Relaxed point defects in Ba2ErBiO6 (C2/m)

Each is one defect in a periodic cell, named by the atoms that it adds and removes. Nearby atoms may have rearranged, and its site needn't be the most stable one. Unless it was free, the lattice is the bulk crystal's, which may come from another functional.

K in place of one Ba atom (Ba11Bi6Er6KO36, charge +1), loosely relaxed in r2SCAN:
60
Lattice="10.4661 0 0.0008 5.2331 -9.0648 0.0004 -3.4364 0 -9.8983" pbc="T T T"
O 3.833 -2.794 -8.895
O -1.498 -0.035 -8.891
O 8.965 -6.025 -8.824
O 6.347 -4.196 -8.756
Ba 8.62 -9.027 -8.696
Ba 3.549 -6.203 -8.692
Ba 8.895 -3.04 -8.667
O 1.102 -4.703 -8.578
O 1.017 -1.514 -8.587
O 11.533 -7.654 -8.508
O 6.177 -7.482 -8.509
O 5.977 -0.026 -8.171
Bi 10.468 -6.044 -7.356
Bi 5.198 -3.122 -7.366
Bi 0.027 -0.022 -7.439
O 4.289 -4.711 -6.492
O 9.421 -7.484 -6.297
O 9.499 -4.521 -6.336
O -0.833 -1.567 -6.326
O 4.332 -7.64 -6.243
O 4.211 -1.719 -6.21
Ba 6.997 -6.108 -6.143
Ba 1.71 -3.041 -6.143
O 6.84 -3.023 -6.13
O 1.652 -0.026 -6.094
O 1.564 -6.007 -5.994
K 7.14 -0.001 -5.909
Er 3.483 -6.103 -4.959
Er 8.729 -3 -4.974
Er 3.54 -0.026 -4.972
O 5.386 -6.016 -3.864
O 10.611 -3.033 -3.839
Ba 0.02 -0.02 -3.806
O 10.565 -9.043 -3.734
O 7.932 -7.536 -3.654
Ba 10.467 -6.105 -3.696
O 7.951 -4.57 -3.651
O 2.811 -4.429 -3.705
Ba 5.26 -3.01 -3.669
O 7.964 -1.491 -3.605
O 13.195 -7.539 -3.501
O 2.65 -1.475 -3.54
Bi 6.991 -6.057 -2.513
Bi 1.768 -3.065 -2.495
Bi 7.001 -0.022 -2.455
O 11.341 -4.656 -1.465
O 5.987 -7.538 -1.396
Ba 8.716 -3.089 -1.377
O 6.006 -1.544 -1.381
Ba 3.49 -6.034 -1.291
O 6.073 -4.59 -1.329
Ba 3.579 -0.021 -1.295
O 11.255 -7.657 -1.237
O 0.723 -1.757 -1.209
O 8.594 -6.086 -1.135
O 3.385 -3.09 -1.12
O 8.591 -0.106 -1.079
Er 0.088 -0.039 -0.164
Er 10.486 -6.031 -0.013
Er 5.275 -3.056 -0.007

K in place of one Ba atom (Ba11Bi6Er6KO36, charge +3), loosely relaxed in r2SCAN:
60
Lattice="10.4661 0 0.0008 5.2331 -9.0648 0.0004 -3.4364 0 -9.8983" pbc="T T T"
Er 1.803 -2.975 -9.868
Er 12.26 -9.051 -9.837
O 8.887 -6.047 -8.767
O 3.658 -8.981 -8.739
Ba 8.794 -9.019 -8.556
O 6.305 -7.647 -8.596
O 11.422 -7.464 -8.596
Ba 3.507 -6.043 -8.637
O 6.14 -4.595 -8.609
O 0.958 -4.527 -8.585
Ba 8.789 -3.028 -8.639
O 3.614 -2.831 -8.589
O 6.236 -1.61 -8.594
O 0.922 -1.479 -8.571
Bi 5.267 -9.044 -7.411
Bi 10.5 -6.028 -7.401
Bi 5.346 -3.089 -7.447
K 12.455 -8.921 -6.336
O 4.49 -7.47 -6.27
O 9.609 -4.492 -6.27
O 9.495 -7.449 -6.22
Ba 6.998 -6.015 -6.194
O 4.284 -4.415 -6.218
Ba 1.726 -3.024 -6.167
O -0.852 -1.46 -6.227
O 1.677 -5.932 -6.117
O 6.913 -3.214 -6.12
O 4.508 -1.435 -6.143
O 1.686 -0.053 -6.103
O 5.305 -0.979 -5.038
Er 8.604 -8.946 -4.904
Er 3.492 -6.051 -4.94
Er 8.707 -2.967 -4.944
O 5.368 -6.064 -3.765
O 10.589 -3.016 -3.776
O 13.058 -7.605 -3.666
Ba 10.502 -5.898 -3.747
Ba -0.009 -0.002 -3.707
O 2.69 -4.499 -3.599
O 7.924 -4.544 -3.591
Ba 5.248 -3.197 -3.621
O 2.734 -1.493 -3.582
O 8.034 -7.497 -3.513
O 7.961 -1.478 -3.515
Bi 1.764 -2.992 -2.455
Bi 12.302 -9.06 -2.4
Bi 6.994 -6.035 -2.425
O 11.046 -7.62 -1.575
O 5.891 -1.442 -1.47
O 6.024 -7.532 -1.317
O 6.047 -4.553 -1.252
O 11.267 -4.486 -1.309
O 0.787 -1.514 -1.315
Ba 3.537 -5.991 -1.187
Ba 8.766 -3.052 -1.22
O 8.566 -5.993 -1.067
O 3.364 -3.032 -1.101
Ba 3.404 0 -1.131
O 13.761 -8.969 -0.994
Er 10.465 -6.079 -0.03

K in place of one Ba atom (Ba11Bi6Er6KO36, atomic moments summing to 1 μB), loosely relaxed in r2SCAN:
60
Lattice="10.4661 0 0.0008 5.2331 -9.0648 0.0004 -3.4364 0 -9.8983" pbc="T T T"
Er 12.222 -9.052 -9.881
Er 1.778 -3.006 -9.864
O 3.67 -8.947 -8.809
O 8.904 -5.972 -8.796
O 3.643 -2.8 -8.652
Ba 8.763 -9.015 -8.641
O 11.4 -7.486 -8.612
Ba 3.49 -6.038 -8.623
O 6.16 -4.556 -8.562
Ba 8.782 -3.029 -8.638
O 6.293 -1.603 -8.569
O 0.932 -1.481 -8.561
O 6.338 -7.632 -8.544
O 1.043 -4.551 -8.503
Bi 5.251 -9.047 -7.419
Bi 10.497 -6.04 -7.397
Bi 5.331 -3.049 -7.421
K 12.437 -8.918 -6.373
O 4.446 -7.469 -6.311
O 9.41 -7.453 -6.276
O 9.576 -4.515 -6.282
O 4.219 -4.419 -6.295
O -0.935 -1.476 -6.306
Ba 6.996 -6.018 -6.218
Ba 1.724 -3.037 -6.201
O 4.444 -1.462 -6.143
O 1.626 -6.011 -6.029
O 6.87 -3.237 -6.046
O 1.616 -0.089 -6.037
O 5.305 -0.923 -5.035
Er 8.605 -8.96 -4.912
Er 3.515 -6.038 -4.949
Er 8.728 -2.981 -4.945
O 5.47 -6.016 -3.874
O 10.684 -3.029 -3.887
Ba 10.516 -5.898 -3.713
Ba -0.042 -0.002 -3.696
O 2.755 -4.483 -3.575
Ba 5.255 -3.152 -3.634
O 8.121 -7.495 -3.475
O 13.321 -7.523 -3.546
O 8.023 -4.549 -3.529
O 2.787 -1.478 -3.513
O 8.127 -1.541 -3.477
Bi 1.762 -2.99 -2.453
Bi 6.978 -0.001 -2.514
Bi 7.003 -6.034 -2.433
O 5.957 -7.541 -1.392
O 11.113 -7.524 -1.437
O 11.18 -4.464 -1.362
O 0.744 -1.511 -1.351
O 5.884 -1.504 -1.381
O 6.014 -4.572 -1.271
Ba 3.487 -6.034 -1.213
Ba 8.724 -3.01 -1.213
Ba 8.694 -9.057 -1.137
O 13.703 -9.05 -1.036
O 8.499 -6.043 -0.981
O 3.3 -3.07 -1.029
Er 10.45 -6.038 -0.011

K in place of one Ba atom (Ba11Bi6Er6KO36, charge +2, atomic moments summing to 0.8 μB), loosely relaxed in r2SCAN:
60
Lattice="10.4661 0 0.0008 5.2331 -9.0648 0.0004 -3.4364 0 -9.8983" pbc="T T T"
O 3.809 -2.837 -8.869
O 8.987 -6.104 -8.827
O -1.579 -0.047 -8.836
Ba 8.542 -9.056 -8.655
Ba 3.581 -6.141 -8.702
O 6.336 -4.231 -8.745
Ba 8.877 -3.026 -8.666
O 1.077 -4.732 -8.596
O 0.977 -1.512 -8.608
O 11.501 -7.736 -8.492
O 6.16 -7.506 -8.537
O 11.235 -9.011 -8.154
Bi 5.202 -3.129 -7.363
Bi 0.013 -0.021 -7.442
Bi 10.429 -5.991 -7.324
O 4.32 -4.699 -6.447
O 9.444 -7.485 -6.299
O 9.49 -4.494 -6.314
O -0.821 -1.546 -6.295
O 4.356 -7.637 -6.231
Ba 1.728 -3.001 -6.15
O 6.888 -2.94 -6.202
O 4.237 -1.684 -6.237
O 1.602 -6.087 -6.073
Ba 6.974 -6.113 -6.144
O 1.678 -0.032 -6.138
K 7.143 -0.004 -5.836
Er 3.488 -6.111 -4.958
Er 8.719 -2.976 -4.959
Er 3.557 -0.019 -4.964
O 5.366 -6.021 -3.837
O 10.605 -3.052 -3.838
Ba 0.041 -0.017 -3.831
O 7.926 -7.519 -3.683
Ba 10.47 -6.101 -3.685
O 7.904 -4.543 -3.666
O 2.777 -4.438 -3.743
Ba 5.257 -3.01 -3.677
O 5.341 -0.003 -3.718
O 2.639 -1.484 -3.571
O 7.998 -1.478 -3.557
O 13.195 -7.542 -3.485
Bi 6.996 -6.046 -2.523
Bi 1.77 -3.077 -2.512
Bi 7.008 -0.019 -2.425
O 6.034 -7.551 -1.401
O 11.368 -4.659 -1.449
Ba 8.704 -3.098 -1.37
O 6.023 -1.549 -1.357
Ba 3.491 -6.021 -1.328
O 6.074 -4.612 -1.3
Ba 3.583 -0.024 -1.3
O 11.232 -7.665 -1.235
O 8.616 -6.069 -1.166
O 3.399 -3.081 -1.159
O 0.736 -1.768 -1.231
O 8.575 -0.068 -0.993
Er 0.13 -0.054 -0.243
Er 10.484 -6.032 -0.023
Er 5.258 -3.06 -0.012

K in place of one Ba atom (Ba25Bi13Er13KO78, charge -1), relaxed in r2SCAN:
130
Lattice="-8.6695 3.0216 -9.8987 -8.7479 9.0648 4.9484 7.0297 6.0432 -9.8975" pbc="T T T"
Er -1.637 9.067 -19.762
O -4.452 10.634 -16.229
K -1.655 9.064 -16.098
Er -5.119 9.066 -14.861
O -8.461 12.091 -13.798
O -3.269 9.062 -13.728
Ba -3.408 6.062 -13.609
Ba -3.409 12.071 -13.607
Ba -8.663 15.118 -13.588
O -5.903 7.53 -13.473
O -5.9 10.606 -13.48
O -5.891 13.571 -13.47
O -0.641 7.562 -13.427
O -0.648 10.575 -13.424
Bi -6.907 6.043 -12.372
Bi -1.672 9.065 -12.381
Bi -6.908 12.087 -12.376
O -7.915 4.552 -11.279
O -7.93 7.522 -11.276
O 2.542 7.53 -11.276
O -2.677 7.584 -11.257
O -2.681 10.544 -11.256
O -7.923 10.599 -11.284
O -7.92 13.562 -11.267
O -7.839 16.601 -11.28
Ba -5.155 9.067 -11.16
Ba -10.4 12.092 -11.15
Ba 0.065 6.046 -11.145
Ba -5.183 15.116 -11.145
O -5.359 12.081 -10.95
O -10.596 15.03 -10.955
O -5.36 6.051 -10.945
O -0.13 9.066 -10.939
Er -3.431 6.043 -9.897
Er -8.667 9.065 -9.902
Er 1.798 9.067 -9.899
Er -3.434 12.085 -9.898
Er -8.682 15.135 -9.911
O -6.72 3.021 -8.87
O -6.739 9.062 -8.854
O -11.97 12.087 -8.854
O -1.503 6.038 -8.844
O 3.717 9.086 -8.846
O -1.508 12.095 -8.844
O -6.746 15.098 -8.842
Ba -12.158 9.059 -8.656
Ba -1.703 9.067 -8.66
Ba -6.937 12.099 -8.66
O -9.437 4.615 -8.596
Ba -6.943 6.036 -8.64
Ba 3.552 6.043 -8.643
O -4.164 4.495 -8.534
O 1.063 4.56 -8.518
O -9.426 7.547 -8.523
O 1.062 7.525 -8.522
O -4.174 7.58 -8.518
O -4.177 10.545 -8.522
O -9.402 10.613 -8.529
O 1.053 10.609 -8.518
O -9.403 13.573 -8.523
O -4.18 13.624 -8.522
Bi -5.196 3.022 -7.423
Bi -10.423 6.042 -7.423
Bi 0.049 6.043 -7.421
Bi -5.194 9.063 -7.425
Bi -10.421 12.092 -7.43
Bi 0.04 12.093 -7.418
Bi -5.193 15.109 -7.424
O -6.127 4.546 -6.328
O 4.213 4.471 -6.328
O -0.964 4.56 -6.323
O -11.452 7.535 -6.338
O -0.968 7.529 -6.329
O -6.208 7.587 -6.321
O -6.213 10.55 -6.334
O -11.436 10.605 -6.336
O -0.98 10.608 -6.327
O -11.44 13.574 -6.335
O -6.203 13.624 -6.321
O -0.972 13.579 -6.327
Ba -3.461 6.034 -6.196
Ba -8.685 9.058 -6.199
Ba 1.784 9.066 -6.195
Ba -13.913 12.088 -6.196
Ba -3.45 12.094 -6.182
O -3.624 3.025 -6.013
O 1.596 6.046 -5.997
O -8.879 6.127 -6.005
O -14.115 9.069 -5.991
O -3.644 9.064 -6.003
O -8.879 12.095 -5.998
O -3.638 15.112 -6.01
Er -6.966 6.017 -4.962
Er -12.181 9.067 -4.952
Er -1.718 9.065 -4.951
Er -1.715 3.02 -4.95
Er -6.949 12.084 -4.948
O 0.211 3.014 -3.897
O -5.026 6.049 -3.899
O -10.255 9.062 -3.902
O -5.032 12.063 -3.897
Ba -5.225 3.025 -3.721
Ba 0.031 6.042 -3.709
Ba -5.217 9.058 -3.709
Ba -10.452 12.085 -3.698
O -2.462 1.482 -3.577
O -2.457 4.561 -3.577
O -2.454 7.521 -3.577
O -7.685 7.581 -3.572
O -7.697 10.545 -3.574
O -12.908 10.617 -3.586
O -2.473 10.587 -3.575
O -2.492 13.521 -3.647
Bi -3.475 6.042 -2.479
Bi -8.707 9.058 -2.477
Bi -3.473 12.088 -2.474
O -4.491 4.56 -1.382
O -4.487 7.524 -1.376
O -9.722 7.575 -1.382
O -9.723 10.541 -1.379
O -4.498 10.594 -1.389
Ba -1.728 3.015 -1.233
Ba -6.966 6.043 -1.247
Ba -6.965 12.083 -1.248
O -1.926 6.041 -1.055
O -7.163 9.062 -1.044
Er -5.228 9.067 -0.004
Ba -8.733 9.064 1.259
O -5.967 7.528 1.38
O -5.963 10.608 1.374

Ca in place of one Er atom (Ba12Bi6CaEr5O36, charge +1), loosely relaxed in r2SCAN:
60
Lattice="10.4661 0 0.0008 5.2331 -9.0648 0.0004 -3.4364 0 -9.8983" pbc="T T T"
Er 1.776 -3.038 -9.887
Ca 12.196 -9.01 -9.762
O 3.742 -9.011 -8.808
O 8.877 -5.974 -8.801
O 3.66 -3.048 -8.78
Ba 8.766 -9.034 -8.631
O 11.526 -7.304 -8.599
Ba 8.738 -3.002 -8.62
O 1.098 -1.415 -8.606
O 6.316 -7.536 -8.514
Ba 3.521 -5.994 -8.533
O 6.198 -4.518 -8.531
O 6.232 -1.574 -8.509
O 0.898 -4.389 -8.441
Bi 5.288 -9.042 -7.459
Bi 10.48 -5.982 -7.408
Bi 5.263 -3.019 -7.397
O 4.315 -7.578 -6.264
O 9.581 -7.56 -6.342
O -0.895 -1.509 -6.337
O 4.283 -1.531 -6.277
Ba 12.22 -9.037 -6.208
Ba 7.005 -6.054 -6.249
O 9.423 -4.63 -6.209
O 4.323 -4.49 -6.227
Ba 1.8 -2.964 -6.226
O 6.873 -9.052 -6.071
O 1.629 -5.969 -6.031
O 6.852 -3.027 -6.014
Er 8.746 -2.996 -4.952
Er 8.745 -9.036 -4.943
Er 3.504 -6.033 -4.935
O 10.692 -3.026 -3.913
Ba -0.121 -0.012 -3.933
O 5.4 -0.01 -3.859
Ba 10.539 -6.018 -3.758
Ba 5.254 -2.948 -3.76
O 8.053 -7.37 -3.659
O 5.399 -6.182 -3.729
O 7.985 -1.417 -3.651
O 13.137 -7.547 -3.631
O 2.816 -1.58 -3.638
O 2.774 -4.554 -3.517
O 7.944 -4.368 -3.411
Bi 12.209 -9.041 -2.484
Bi 7.058 -5.957 -2.515
Bi 1.796 -3.014 -2.535
O 6.381 -9.01 -1.759
O 0.7 -1.357 -1.507
O 11.226 -7.51 -1.383
O 6.08 -1.588 -1.409
O 11.134 -4.332 -1.321
Ba 3.376 -6.063 -1.211
O 5.883 -4.877 -1.159
Ba 8.722 -2.825 -1.176
Ba 3.676 -0.033 -1.172
O 13.738 -8.988 -1.087
O 3.279 -2.978 -1.055
O 8.413 -6.267 -0.981
Er 10.427 -5.999 0.002

Ca in place of one Er atom (Ba12Bi6CaEr5O36, atomic moments summing to 1 μB), loosely relaxed in r2SCAN:
60
Lattice="10.4661 0 0.0008 5.2331 -9.0648 0.0004 -3.4364 0 -9.8983" pbc="T T T"
Er 7.016 -5.997 -9.868
Er 1.769 -3.023 -9.876
Ca 12.198 -9.026 -9.768
O 3.769 -9.047 -8.844
O 8.933 -5.987 -8.825
O 3.691 -3.06 -8.818
Ba 8.769 -9.049 -8.643
O 11.594 -7.266 -8.628
Ba 3.553 -5.973 -8.581
Ba 8.741 -3.005 -8.599
O 1.122 -1.401 -8.56
O 6.326 -7.538 -8.488
O 6.267 -4.509 -8.475
O 6.252 -1.57 -8.485
O 0.898 -4.362 -8.407
Bi 5.278 -9.047 -7.448
Bi 10.493 -5.992 -7.41
Bi 5.262 -3.022 -7.394
O 9.608 -7.62 -6.408
O 4.239 -7.597 -6.306
O 4.257 -4.49 -6.283
O -0.917 -1.52 -6.315
O 4.241 -1.541 -6.325
Ba 12.211 -9.049 -6.204
Ba 7.007 -6.073 -6.181
O 9.395 -4.65 -6.214
Ba 1.785 -2.961 -6.206
O 6.841 -9.044 -6.03
O 1.583 -5.968 -6.002
O 6.818 -3.009 -5.97
Er 3.488 -6.029 -4.951
Er 8.76 -9.05 -4.948
Er 8.718 -3.043 -4.919
O 5.392 -6.109 -3.923
O 10.68 -3.051 -3.898
Ba -0.143 -0.002 -3.932
O 5.432 -0.044 -3.879
O 8.163 -7.376 -3.735
Ba 10.49 -6.013 -3.713
Ba 5.274 -3.038 -3.691
O 13.157 -7.56 -3.629
O 2.825 -1.591 -3.638
O 8 -1.451 -3.605
O 2.78 -4.55 -3.5
O 7.902 -4.454 -3.425
Bi 12.218 -9.043 -2.479
Bi 6.991 -6.079 -2.47
Bi 1.797 -3.006 -2.524
O 6.368 -9.001 -1.772
O 0.664 -1.359 -1.546
O 11.229 -7.505 -1.388
O 6.055 -1.537 -1.378
O 11.164 -4.321 -1.292
Ba 8.903 -9.056 -1.183
Ba 3.415 -6.051 -1.218
O 5.818 -4.689 -1.233
Ba 8.683 -2.937 -1.204
O 13.737 -8.965 -1.075
O 3.255 -2.903 -1.024
O 8.531 -6.085 -0.949

Ca in place of one Er atom (Ba12Bi6CaEr5O36, charge +2, atomic moments summing to 0.9 μB), loosely relaxed in r2SCAN:
60
Lattice="10.4661 0 0.0008 5.2331 -9.0648 0.0004 -3.4364 0 -9.8983" pbc="T T T"
Er 7.006 -5.99 -9.889
Er 1.779 -3.037 -9.875
Ca 12.15 -8.993 -9.692
O 3.754 -9.044 -8.874
O 8.861 -5.987 -8.756
O 3.638 -3.079 -8.748
Ba 8.775 -9.025 -8.628
O 11.518 -7.28 -8.596
Ba 8.739 -3.002 -8.591
O 1.127 -1.404 -8.609
O 6.303 -7.534 -8.549
Ba 3.542 -5.991 -8.546
O 6.2 -4.507 -8.546
O 0.863 -4.38 -8.464
O 6.187 -1.573 -8.521
Bi 5.29 -9.041 -7.493
Bi 10.483 -5.968 -7.395
Bi 5.257 -3.025 -7.392
O -0.892 -1.497 -6.353
O 4.289 -7.584 -6.314
O 9.605 -7.55 -6.301
Ba 7.013 -6.047 -6.264
Ba 1.793 -2.967 -6.25
O 4.29 -1.535 -6.26
Ba 12.199 -9.036 -6.173
O 9.456 -4.616 -6.178
O 4.364 -4.504 -6.206
O 6.868 -9.02 -6.092
O 1.64 -5.933 -6.045
O 6.875 -3.016 -6.043
Er 3.51 -6.048 -4.952
Er 8.743 -2.985 -4.956
Er 8.729 -9.045 -4.949
Ba 5.101 -9.053 -4.017
Ba 10.524 -6.059 -3.77
Ba 5.27 -2.944 -3.764
O 10.652 -2.936 -3.815
O 5.359 -0.002 -3.793
O 13.11 -7.565 -3.685
O 5.356 -6.236 -3.666
O 7.963 -1.415 -3.679
O 7.99 -7.436 -3.618
O 2.768 -1.577 -3.634
O 2.785 -4.585 -3.536
O 7.918 -4.383 -3.461
Bi 1.835 -3.072 -2.56
Bi 12.242 -9.042 -2.489
Bi 7.055 -5.952 -2.521
O 1.126 -0.085 -1.72
O 11.26 -7.519 -1.362
O 6.094 -1.556 -1.379
O 0.736 -1.351 -1.419
O 11.163 -4.311 -1.303
O 13.834 -8.979 -1.165
Ba 3.388 -6.057 -1.202
O 5.891 -4.841 -1.183
Ba 8.684 -2.898 -1.163
Ba 3.748 -0.002 -1.21
O 3.269 -2.914 -1.06
O 8.436 -6.216 -1.003

Ca in place of one Er atom (Ba26Bi13CaEr12O78, charge -1), relaxed in r2SCAN:
130
Lattice="-8.6695 3.0216 -9.8987 -8.7479 9.0648 4.9484 7.0297 6.0432 -9.8975" pbc="T T T"
O -4.432 7.511 -16.209
O -4.429 10.619 -16.21
Ba -1.652 9.067 -16.138
Er -5.151 9.068 -14.851
O -3.216 9.066 -13.813
O -8.458 12.08 -13.803
Ba -3.42 6.045 -13.598
Ba -3.422 12.086 -13.6
Ba -8.675 15.148 -13.616
O -5.886 7.539 -13.461
O -0.655 7.581 -13.462
O -5.897 10.602 -13.463
O -0.656 10.554 -13.462
O -5.888 13.566 -13.469
Bi -6.906 6.055 -12.381
Bi -1.678 9.067 -12.378
Bi -6.915 12.091 -12.375
O -7.91 4.597 -11.319
O -7.922 7.548 -11.284
O 2.506 7.532 -11.297
O -2.693 7.584 -11.279
O -2.709 10.544 -11.287
O -7.933 10.614 -11.273
O -7.933 13.573 -11.283
O -7.918 16.647 -11.261
Ba 0.064 6.042 -11.146
Ba -5.174 9.064 -11.143
Ba -10.404 12.085 -11.149
Ba -5.169 15.106 -11.143
O -5.354 6.059 -10.947
O -0.138 9.074 -10.942
O -5.367 12.086 -10.948
O -10.607 15.08 -10.923
Er -3.436 6.044 -9.896
Er -8.668 9.065 -9.897
Er 1.801 9.06 -9.903
Er -3.434 12.085 -9.897
Er -8.675 15.108 -9.902
O -1.497 6.05 -8.858
O -6.737 9.071 -8.853
O 3.72 9.077 -8.851
O -11.969 12.087 -8.858
O -1.5 12.058 -8.875
O -6.744 15.1 -8.86
O -6.686 3.02 -8.827
Ba -6.955 6.003 -8.668
Ba 3.574 6.043 -8.657
Ba -12.166 9.064 -8.653
Ba -1.7 9.067 -8.651
Ba -6.935 12.086 -8.654
O -4.147 4.514 -8.503
O -9.423 4.6 -8.479
O 1.062 4.56 -8.519
O -9.415 7.55 -8.51
O 1.064 7.525 -8.518
O -4.167 7.589 -8.519
O -4.176 10.549 -8.516
O -9.409 10.61 -8.519
O 1.063 10.596 -8.52
O -9.405 13.568 -8.511
O -4.186 13.62 -8.533
Bi -5.179 3.024 -7.417
Bi 0.045 6.043 -7.426
Bi -10.429 6.055 -7.415
Bi -5.193 9.065 -7.424
Bi -10.432 12.087 -7.421
Bi 0.043 12.075 -7.432
Bi -5.207 15.106 -7.43
O -0.963 13.531 -6.369
O -6.201 4.51 -6.314
O -0.981 4.562 -6.337
O -11.449 7.534 -6.328
O -0.977 7.52 -6.328
O -6.211 7.581 -6.331
O -6.219 10.541 -6.328
O -11.45 10.605 -6.329
O -0.971 10.581 -6.337
O -11.448 13.57 -6.328
O -6.239 13.617 -6.344
Ba -3.452 6.044 -6.194
Ba -8.686 9.064 -6.197
Ba 1.779 9.066 -6.194
Ba -13.961 12.087 -6.19
Ba -3.431 12.127 -6.179
O -3.643 3.03 -5.987
O 1.582 6.043 -5.989
O -8.886 6.072 -5.973
O -14.106 9.053 -5.997
O -3.649 9.059 -5.994
O -8.889 12.08 -5.99
O -3.7 15.111 -6.02
Er -6.952 6.046 -4.951
Er -1.718 9.066 -4.951
Er -6.95 12.087 -4.952
Er -1.711 3.022 -4.946
Er -12.187 9.07 -4.945
O 0.221 3.05 -3.924
O -5.019 6.044 -3.9
O -10.248 9.056 -3.906
O -5.032 12.071 -3.9
Ba -5.217 3.024 -3.705
Ba 0.018 6.045 -3.698
Ba -5.213 9.066 -3.704
Ba -10.45 12.088 -3.701
O -2.468 1.484 -3.587
O -2.453 4.557 -3.565
O -2.453 7.516 -3.575
O -7.678 7.586 -3.561
O -7.693 10.546 -3.569
O -12.892 10.599 -3.551
O -2.464 10.582 -3.563
O -2.476 13.533 -3.529
Bi -3.471 6.04 -2.473
Bi -8.708 9.063 -2.47
Bi -3.48 12.075 -2.467
O -4.498 4.565 -1.379
O -4.489 7.529 -1.385
O -9.73 7.577 -1.385
O -9.731 10.549 -1.386
O -4.501 10.591 -1.387
Ba -1.711 2.982 -1.232
Ba -6.964 6.045 -1.247
Ba -6.966 12.085 -1.25
O -1.928 6.051 -1.044
O -7.17 9.065 -1.035
Ca 0.001 0.001 0
Er -5.235 9.062 0.003
Ba -8.734 9.063 1.29
O -5.957 7.511 1.362
O -5.954 10.62 1.362

Sn in place of one Bi atom (Ba12Bi5Er6O36Sn, charge +1), loosely relaxed in r2SCAN:
60
Lattice="10.4661 0 0.0008 5.2331 -9.0648 0.0004 -3.4364 0 -9.8983" pbc="T T T"
Er 7.072 -6.042 -9.873
Ba 8.765 -9.042 -8.756
O 3.69 -2.994 -8.798
Ba 8.763 -3.043 -8.758
O -1.543 -0.039 -8.798
Ba 3.58 -6.043 -8.692
O 8.975 -6.047 -8.75
O 6.202 -7.56 -8.552
O 6.21 -4.522 -8.55
O 6.325 -1.605 -8.611
O 1.1 -1.411 -8.61
O 11.402 -7.653 -8.481
O 0.926 -4.426 -8.481
Sn 10.642 -6.042 -7.583
Bi 5.29 -2.985 -7.437
Bi 0.057 -0.036 -7.438
O -0.841 -1.67 -6.39
O 4.387 -1.353 -6.39
O 4.29 -7.646 -6.271
O 4.293 -4.441 -6.27
Ba 6.798 -6.043 -6.224
Ba 1.856 -2.963 -6.233
Ba 7.088 -0.055 -6.232
O 6.898 -9.016 -6.069
O 1.616 -6.04 -6.149
O 6.899 -3.062 -6.069
O 9.362 -6.824 -5.989
O 9.361 -5.28 -5.985
Er 3.451 -6.042 -4.987
Er 8.729 -9.036 -4.896
Er 8.728 -3.045 -4.893
O 10.679 -8.992 -3.934
O 10.68 -3.104 -3.936
O 5.382 -6.046 -3.838
Ba 5.249 -9.014 -3.69
Ba 5.249 -3.067 -3.691
O 2.785 -1.564 -3.694
O 8.026 -1.451 -3.692
O 13.209 -7.557 -3.587
Ba 10.541 -6.043 -3.604
O 2.75 -4.523 -3.588
O 7.927 -7.586 -3.512
O 7.92 -4.494 -3.512
Bi 1.768 -3.015 -2.514
Bi 7.001 -0.004 -2.514
Bi 6.984 -6.042 -2.449
O 0.791 -1.514 -1.431
O 6.034 -1.51 -1.429
O 11.272 -7.618 -1.311
O 5.986 -7.493 -1.296
Ba 3.495 -6.043 -1.288
O 5.977 -4.595 -1.298
O 11.278 -4.469 -1.312
Ba 8.74 -9.049 -1.214
Ba 8.741 -3.032 -1.214
O 8.593 -6.036 -1.088
O 3.353 -2.966 -1.138
O 8.586 -0.042 -1.138
Er 5.234 -3.016 -0.011
Er 0.001 -0.003 -0.013

Sn in place of one Bi atom (Ba12Bi5Er6O36Sn, charge +2, atomic moments summing to 0.8 μB), loosely relaxed in r2SCAN:
60
Lattice="10.4661 0 0.0008 5.2331 -9.0648 0.0004 -3.4364 0 -9.8983" pbc="T T T"
Er 7.063 -6.041 -9.867
O 3.664 -3.005 -8.761
Ba 8.752 -3.011 -8.751
O -1.563 -0.038 -8.769
Ba 3.524 -0.014 -8.758
Ba 3.592 -6.045 -8.691
O 8.959 -6.05 -8.721
O 6.174 -7.553 -8.562
O 6.188 -4.524 -8.555
O 6.286 -1.599 -8.626
O 1.074 -1.408 -8.621
O 11.384 -7.648 -8.485
O 0.883 -4.415 -8.488
Sn 10.644 -6.039 -7.588
Bi 5.289 -2.983 -7.429
Bi 0.054 -0.034 -7.429
O -0.821 -1.662 -6.363
O 4.4 -1.358 -6.368
O 4.301 -7.64 -6.255
O 1.638 -6.014 -6.185
Ba 6.802 -6.045 -6.203
O 4.315 -4.439 -6.243
Ba 1.857 -2.948 -6.214
Ba 7.098 -0.077 -6.215
O 6.919 -8.998 -6.097
O 6.92 -3.059 -6.094
O 9.394 -6.791 -5.985
O 9.378 -5.268 -5.977
Er 3.461 -6.039 -4.978
Er 8.724 -9.04 -4.89
Er 8.727 -3.044 -4.889
O 10.659 -8.991 -3.908
O 10.659 -3.11 -3.904
O 5.357 -6.048 -3.807
Ba 5.248 -9.036 -3.697
Ba 5.246 -3.051 -3.692
O 2.753 -1.554 -3.695
O 8.008 -1.446 -3.699
O 13.171 -7.549 -3.606
Ba 10.533 -6.041 -3.575
O 2.728 -4.52 -3.599
O 7.922 -7.561 -3.536
O 7.885 -4.484 -3.517
Bi 6.98 -6.04 -2.45
Bi 1.764 -3.012 -2.51
Bi 6.997 -0.004 -2.511
O 0.799 -1.521 -1.408
O 6.059 -1.512 -1.407
O 11.285 -7.616 -1.292
O 6.021 -7.503 -1.287
Ba 3.495 -6.043 -1.302
O 5.99 -4.61 -1.268
O 11.303 -4.475 -1.288
Ba 8.732 -9.057 -1.211
O 3.367 -2.97 -1.156
Ba 8.734 -3.025 -1.207
O 8.603 -0.02 -1.161
O 8.614 -6.033 -1.115
Er 5.231 -3.013 -0.011
Er 0 -0.004 -0.01
